Relaxed surfaces of ZnTiHfO5 (Pmma)

Miller indices refer to the conventional cell with roughly a = 10.4 Å, b = 3.8 Å, c = 10.0 Å. A slab's termination, or an adsorbate's site, needn't be the most stable one. Unless it was free, the lattice is the bulk crystal's, which may come from another functional.

A (011) slab (12 Hf, 60 O, 12 Ti and 12 Zn atoms), relaxed in r2SCAN:
96
Lattice="10.333 0 0 0 10.7249 0 0 0 24.476" pbc="T T F"
O 2.583 8.477 7.343
O 5.459 4.056 7.591
O 10.041 4.056 7.591
O 2.583 3.071 7.748
O 5.732 9.696 7.68
O 9.768 9.696 7.68
Hf 0.785 8.2 8.14
Hf 4.381 8.2 8.14
O 6.287 7.169 8.22
O 9.212 7.169 8.22
Ti 0.855 2.779 8.349
Ti 4.312 2.779 8.349
Zn 7.75 2.984 8.334
Zn 7.75 8.489 8.312
O 6.284 1.797 8.375
O 9.215 1.797 8.375
O 1.113 0.979 8.881
O 4.053 0.979 8.881
O 1.196 6.371 8.91
O 3.97 6.371 8.91
Ti 5.826 0.2 9.018
Ti 9.673 0.2 9.018
Hf 5.753 5.417 9.001
Hf 9.746 5.417 9.001
O 7.75 4.618 9.403
O 7.75 10.132 9.465
Zn 2.583 10.719 9.631
Zn 2.583 5.331 9.748
O 1.014 9.199 9.796
O 4.153 9.199 9.796
O 0.908 3.751 9.897
O 4.259 3.751 9.897
O 5.683 0.379 11.053
O 9.817 0.379 11.053
O 5.659 5.538 11.069
O 9.841 5.538 11.069
Zn 7.75 9.81 11.428
Zn 7.75 4.322 11.451
O 2.583 4.846 11.69
O 2.583 10.417 11.655
Hf 0.694 9.45 11.803
Hf 4.473 9.45 11.803
O 6.275 3.104 11.909
O 9.225 3.104 11.909
Ti 0.705 4.02 11.884
Ti 4.462 4.02 11.884
O 6.324 8.519 11.859
O 9.176 8.519 11.859
Ti 5.871 1.464 12.592
Ti 9.628 1.464 12.592
O 1.108 2.38 12.567
O 4.058 2.38 12.567
O 1.157 7.69 12.617
O 4.009 7.69 12.617
Hf 5.86 6.759 12.673
Hf 9.639 6.759 12.673
O 7.75 0.638 12.786
O 7.75 5.792 12.821
Zn 2.583 1.162 13.025
Zn 2.583 6.399 13.048
O 0.516 5.105 13.423
O 4.65 5.105 13.423
O 0.492 10.671 13.407
O 4.674 10.671 13.407
O 6.074 1.733 14.579
O 9.425 1.733 14.579
Zn 7.75 0.154 14.728
O 6.18 7.01 14.68
O 9.319 7.01 14.68
Zn 7.75 5.49 14.845
O 2.583 6.077 15.011
O 2.583 0.866 15.073
Hf 0.587 0.067 15.475
Hf 4.58 0.067 15.475
Ti 0.66 5.284 15.458
Ti 4.507 5.284 15.458
O 6.28 4.505 15.595
O 9.22 4.505 15.595
O 6.363 9.838 15.566
O 9.137 9.838 15.566
Zn 2.583 2.5 16.142
Ti 6.021 2.705 16.127
Ti 9.478 2.705 16.127
O 1.118 3.687 16.101
O 4.049 3.687 16.101
Zn 2.583 7.72 16.164
Hf 5.952 8.009 16.336
Hf 9.548 8.009 16.336
O 1.121 9.04 16.256
O 4.046 9.04 16.256
O 7.75 2.413 16.728
O 0.565 6.513 16.796
O 4.602 6.513 16.796
O 0.292 1.428 16.885
O 4.874 1.428 16.885
O 7.75 7.732 17.133

A (302) slab (16 Hf, 80 O, 16 Ti and 16 Zn atoms), relaxed in r2SCAN:
128
Lattice="3.8346 0 0 0 36.4685 0 0 0 26.0226" pbc="T T F"
O 1.917 34.937 7.369
O 0 16.723 7.622
O 0 4.477 8.043
O 0 32.489 8.013
O 1.917 1.752 8.082
O 1.917 22.589 8.053
O 0 19.77 8.22
Zn 0 2.531 8.291
O 0 8.147 8.251
O 1.917 14.527 8.339
Hf 1.917 33.22 8.342
Zn 1.917 20.695 8.387
Ti 0 15.159 8.595
O 0 24.961 8.609
O 1.917 26.661 8.558
Hf 1.917 24.318 8.744
Hf 1.917 8.659 8.799
Hf 1.917 36.322 8.769
Ti 0 5.956 8.858
O 1.917 6.46 8.903
Ti 0 18.062 8.886
Ti 0 27.038 8.96
O 0 28.796 9.016
Zn 0 30.713 9.009
O 1.917 10.598 9.248
Zn 1.917 12.708 9.232
O 0 0.088 9.402
O 1.917 18.232 9.377
O 1.917 31.347 9.588
O 0 13.214 9.738
O 1.917 34.393 9.871
O 0 16.151 10.021
O 0 2.591 10.352
O 1.917 20.909 10.406
O 0 5.587 10.728
O 1.917 8.418 10.737
O 1.917 24.119 10.772
O 0 26.763 10.831
O 1.917 0.432 11.1
O 0 18.558 11.08
Zn 1.917 6.444 11.225
Ti 0 0.863 11.25
Hf 1.917 19.049 11.336
Hf 1.917 10.359 11.446
Zn 0 24.839 11.402
O 0 30.386 11.433
O 1.917 12.519 11.479
O 0 10.834 11.628
Ti 0 12.985 11.637
Hf 1.917 31.017 11.622
Ti 0 3.759 11.741
Ti 0 28.398 11.747
O 1.917 28.753 11.692
Zn 1.917 34.775 11.753
Zn 0 16.524 11.92
Hf 1.917 22.178 11.887
O 1.917 4.143 12.013
O 0 22.751 12.24
O 1.917 32.888 12.309
O 0 14.623 12.369
O 0 35.541 12.468
O 1.917 17.277 12.573
O 0 2.025 12.7
O 1.917 20.419 12.901
O 1.917 6.736 13.121
O 0 25.13 13.323
O 1.917 9.877 13.45
O 0 28.082 13.555
O 0 12.532 13.653
O 1.917 30.735 13.714
O 0 4.403 13.782
O 1.917 23.011 14.01
Hf 1.917 4.976 14.136
Zn 0 10.631 14.102
Ti 0 23.395 14.282
Zn 1.917 28.848 14.269
O 1.917 34.87 14.331
Ti 0 35.225 14.276
Ti 0 14.17 14.386
O 0 16.32 14.395
Hf 1.917 32.606 14.4
O 1.917 14.635 14.544
Zn 0 2.315 14.621
Hf 1.917 16.795 14.577
O 0 33.237 14.589
Hf 1.917 8.105 14.687
Zn 1.917 20.71 14.797
Ti 0 26.292 14.772
O 0 8.596 14.943
O 1.917 26.722 14.923
O 0 0.392 15.191
O 1.917 3.036 15.25
O 1.917 18.736 15.286
O 0 21.567 15.295
O 1.917 6.245 15.616
O 0 24.563 15.67
O 0 11.003 16.002
O 1.917 29.23 16.151
O 0 13.94 16.285
O 1.917 32.276 16.434
O 1.917 8.922 16.645
O 0 27.066 16.621
Zn 1.917 14.447 16.791
O 1.917 16.556 16.774
Zn 0 32.91 17.014
O 0 34.827 17.007
Ti 0 0.116 17.062
Ti 0 9.092 17.137
O 1.917 20.694 17.12
Hf 1.917 18.495 17.224
Ti 0 21.199 17.165
Hf 1.917 2.836 17.278
Hf 1.917 27.301 17.254
O 0 2.194 17.414
Ti 0 11.995 17.428
O 1.917 0.494 17.465
Zn 1.917 6.46 17.636
O 1.917 12.627 17.684
Zn 0 24.623 17.731
Hf 1.917 30.403 17.68
O 0 7.384 17.803
O 0 19.007 17.772
O 1.917 25.402 17.941
O 1.917 4.565 17.97
O 0 22.677 17.98
O 0 31.134 18.01
O 0 10.431 18.4
O 1.917 28.686 18.653

A (201) slab (12 Hf, 60 O, 12 Ti and 12 Zn atoms), relaxed in r2SCAN with the first 44 atoms held:
96
Lattice="3.8346 0 0 0 22.5399 0 0 0 29.2989" pbc="T T F"
O 0 14.523 12.092
Zn 1.917 0.21 12.16
O 0 18.338 12.155
O 1.917 8.727 12.31
Hf 1.917 18.917 12.344
O 1.917 11.873 12.363
O 0 4.042 12.499
O 0 1.093 12.616
Ti 0 16.252 12.563
O 1.917 16.695 12.716
Zn 0 12.694 12.787
O 1.917 20.862 12.757
O 0 6.55 13.16
Hf 1.917 7.039 13.522
Hf 1.917 10.191 13.657
O 0 10.681 14.018
Zn 0 4.536 14.392
O 1.917 18.908 14.421
O 1.917 0.535 14.463
Ti 0 0.978 14.615
O 0 16.137 14.563
O 0 13.188 14.68
O 1.917 5.357 14.815
Hf 1.917 20.853 14.834
O 1.917 8.504 14.868
Zn 1.917 17.021 15.018
O 0 21.432 15.023
O 0 2.707 15.087
O 1.917 11.176 15.682
Ti 0 14.575 15.815
Ti 0 11.557 15.955
O 1.917 14.955 16.088
O 0 0.885 16.683
O 0 4.699 16.746
Zn 1.917 9.111 16.752
Hf 1.917 5.278 16.936
O 1.917 17.628 16.902
O 1.917 20.774 16.955
O 0 12.944 17.09
Ti 0 2.614 17.155
O 0 9.994 17.207
O 1.917 3.056 17.307
O 1.917 7.224 17.349
Zn 0 21.596 17.378
O 0 9.309 7.292
O 0 5.7 7.485
O 1.917 22.323 7.719
Hf 1.917 9.837 7.805
O 1.917 3.073 7.944
Zn 0 3.83 8.063
Ti 0 7.25 8.142
O 1.917 7.729 8.147
O 1.917 11.776 8.084
O 0 20.003 8.672
Hf 1.917 1.335 8.948
Hf 1.917 20.771 8.904
O 0 1.633 9.529
O 1.917 9.909 9.796
O 1.917 14.206 9.856
Zn 0 18.364 9.881
O 0 7.213 10.038
O 0 4.232 10.068
Hf 1.917 11.936 10.061
Ti 0 14.576 10.219
O 1.917 18.903 10.252
O 1.917 22.092 10.297
O 0 12.499 10.378
O 0 16.348 10.365
Zn 1.917 7.999 10.489
O 1.917 2.253 11.111
Ti 0 2.582 11.296
Ti 0 5.524 11.276
O 1.917 6.029 11.513
O 0 15.523 17.676
Hf 1.917 15.869 18.197
Hf 1.917 19.08 18.222
O 0 19.635 18.585
O 0 2.652 19.093
O 1.917 5.276 19.107
O 1.917 9.372 19.091
Ti 0 9.908 19.1
Zn 0 13.392 19.063
O 1.917 14.121 19.225
O 0 22.234 19.215
Hf 1.917 7.239 19.357
Zn 1.917 3.204 19.472
O 1.917 17.406 19.526
O 0 11.469 19.696
O 0 7.738 19.881
O 1.917 20.291 20.199
Ti 0 0.929 20.462
Ti 0 20.604 20.542
O 1.917 1.554 20.645
Zn 1.917 18.436 21.194
O 0 18.973 21.528
O 0 22.069 21.65

A (100) slab (4 Hf, 20 O, 4 Ti and 4 Zn atoms), relaxed in r2SCAN with the first 12 atoms held:
32
Lattice="3.8346 0 0 0 10.0159 0 0 0 23.9372" pbc="T T F"
O 0 7.041 10.649
Hf 1.917 6.439 10.746
Ti 0 1.309 10.837
O 1.917 1.772 10.769
O 0 9.572 11.21
O 1.917 4.521 11.271
O 0 2.124 12.667
Zn 1.917 3.118 12.667
O 1.917 7.341 12.667
Zn 0 8.265 12.667
O 1.917 4.521 14.062
O 0 9.572 14.123
O 1.917 2.512 7.588
Zn 0 1.948 7.676
Zn 1.917 7.124 7.74
O 0 7.722 7.679
O 1.917 5.505 8.829
O 0 0.453 8.914
Ti 0 8.715 9.327
Hf 1.917 3.588 9.38
O 1.917 8.297 9.474
O 0 3.022 9.556
Ti 0 1.37 14.599
O 1.917 1.772 14.565
Hf 1.917 6.48 14.719
O 0 7.042 14.66
Hf 1.917 3.642 15.809
Ti 0 8.824 15.803
O 0 3.004 15.89
O 1.917 8.301 15.958
O 0 0.464 16.349
O 1.917 5.444 16.452
